Relaxed crystal structures

TiBr2 (P-3m1), relaxed in rev-vdW-DF2:
{"group": "P-3m1", "cell": {"a": 3.608, "c": 6.49}, "sites": [["Ti", "1a", 0, 0, 0], ["Br", "2d", "1/3", "2/3", 0.2516]]}

YBr2 (I4/mmm), relaxed in r2SCAN+rVV10:
{"group": "I4/mmm", "cell": {"a": 3.523, "c": 12.825}, "sites": [["Y", "2a", 0, 0, 0], ["Br", "4e", 0, 0, 0.3685]]}

KBr2 (I4/mmm), relaxed in r2SCAN+rVV10:
{"group": "I4/mmm", "cell": {"a": 6, "c": 5.79}, "sites": [["K", "2a", 0, 0, 0], ["Br", "4d", 0, 0.5, 0.25]]}

NaBr2 (I4/mmm), relaxed in r2SCAN+rVV10:
{"group": "I4/mmm", "cell": {"a": 5.465, "c": 5.746}, "sites": [["Na", "2a", 0, 0, 0], ["Br", "4d", 0, 0.5, 0.25]]}

LuBr2 (P-3m1), relaxed in r2SCAN+rVV10:
{"group": "P-3m1", "cell": {"a": 3.741, "c": 6.676}, "sites": [["Lu", "1a", 0, 0, 0], ["Br", "2d", "1/3", "2/3", 0.2645]]}

HfBr2 (P-3m1), relaxed in rev-vdW-DF2:
{"group": "P-3m1", "cell": {"a": 3.401, "c": 7.209}, "sites": [["Hf", "1a", 0, 0, 0], ["Br", "2d", "1/3", "2/3", 0.2677]]}

ScBr2 (P-3m1), relaxed in r2SCAN+rVV10:
{"group": "P-3m1", "cell": {"a": 3.732, "c": 6.491}, "sites": [["Sc", "1a", 0, 0, 0], ["Br", "2d", "1/3", "2/3", 0.2552]]}
